Relaxed surfaces of Y4Sb3Te (Pmmm)

Miller indices refer to the conventional cell with roughly a = 4.3 Å, b = 6.1 Å, c = 8.6 Å. A slab's termination, or an adsorbate's site, needn't be the most stable one. Unless it was free, the lattice is the bulk crystal's, which may come from another functional.

A (010) slab (9 Sb, 3 Te and 12 Y atoms), relaxed in PBEsol with the first 8 atoms held:
24
Lattice="4.3212 0 0 0 8.6396 0 0 0 30.5679" pbc="T T F"
Sb 0 0 13.757
Y 2.161 2.101 13.757
Te 0 4.32 13.757
Y 2.161 6.539 13.757
Y 0 0 16.811
Sb 2.161 2.172 16.811
Y 0 4.32 16.811
Sb 2.161 6.467 16.811
Sb 0 0 7.483
Te 0 4.32 7.482
Y 2.161 2.087 7.833
Y 2.161 6.553 7.833
Y 0 0 10.689
Sb 2.161 2.173 10.746
Y 0 4.32 10.673
Sb 2.161 6.467 10.746
Sb 0 0 19.831
Y 2.161 2.102 19.877
Te 0 4.32 19.85
Y 2.161 6.537 19.877
Y 0 0 22.786
Y 0 4.32 22.818
Sb 2.161 2.168 23.022
Sb 2.161 6.472 23.022

A (102) slab (12 Sb, 4 Te and 16 Y atoms), relaxed in PBEsol:
32
Lattice="6.1071 0 0 0 12.2203 0 0 0 24.5488" pbc="T T F"
Sb 0 6.09 7.509
Sb 3.054 9.173 7.517
Sb 0 0.016 7.55
Te 3.054 3.04 7.568
Y 0 3.059 7.902
Y 3.054 6.16 7.856
Y 0 9.159 7.851
Y 3.054 12.158 7.866
Y 3.054 9.123 10.643
Y 3.054 3.098 10.745
Y 0 6.111 10.676
Y 0 12.212 10.698
Te 3.054 0 10.832
Sb 0 3.042 10.828
Sb 3.054 6.11 10.794
Sb 0 9.171 10.813
Sb 0 6.118 13.721
Te 3.054 9.16 13.717
Sb 0 12.209 13.736
Sb 3.054 3.05 13.755
Y 3.054 6.062 13.804
Y 3.054 0.037 13.906
Y 0 3.049 13.872
Y 0 9.168 13.851
Y 0 6.101 16.646
Y 0 0.001 16.698
Y 3.054 3 16.693
Y 3.054 9.222 16.683
Sb 0 3.07 17.04
Te 3.054 6.12 16.98
Sb 0 9.144 16.998
Sb 3.054 12.207 17.031
